Relaxed crystal structures

Mg2WPd9 (P4/mmm), relaxed in r2SCAN:
{"group": "P4/mmm", "cell": {"a": 3.907, "c": 11.865}, "sites": [["Mg", "2g", 0, 0, 0.3372], ["W", "1a", 0, 0, 0], ["Pd", "1c", 0.5, 0.5, 0], ["Pd", "2e", 0, 0.5, 0.5], ["Pd", "2h", 0.5, 0.5, 0.3282], ["Pd", "4i", 0, 0.5, 0.1579]]}

MgPd2In3 (Fd-3m), relaxed in r2SCAN:
{"group": "Fd-3m", "origin": 2, "cell": {"a": 12.277}, "sites": [["Mg", "16c", 0, 0, 0], ["Pd", "32e", 0.221, 0.221, 0.221], ["In", "48f", 0.4242, 0.125, 0.125]]}

MgPd6Sn (P4/mmm), relaxed in r2SCAN:
{"group": "P4/mmm", "cell": {"a": 5.595, "c": 3.992}, "sites": [["Mg", "1a", 0, 0, 0], ["Pd", "2f", 0, 0.5, 0], ["Pd", "4k", 0.2495, 0.2495, 0.5], ["Sn", "1c", 0.5, 0.5, 0]]}

Y3Mg2Pd3 (Cmcm), relaxed in r2SCAN:
{"group": "Cmcm", "cell": {"a": 4.003, "b": 12.59, "c": 14.093}, "sites": [["Y", "8f", 0, 0.4389, 0.1166], ["Y", "4c", 0, 0.1582, 0.25], ["Mg", "8f", 0, 0.73, 0.0784], ["Pd", "8f", 0, 0.0973, 0.0442], ["Pd", "4c", 0, 0.8414, 0.25]]}
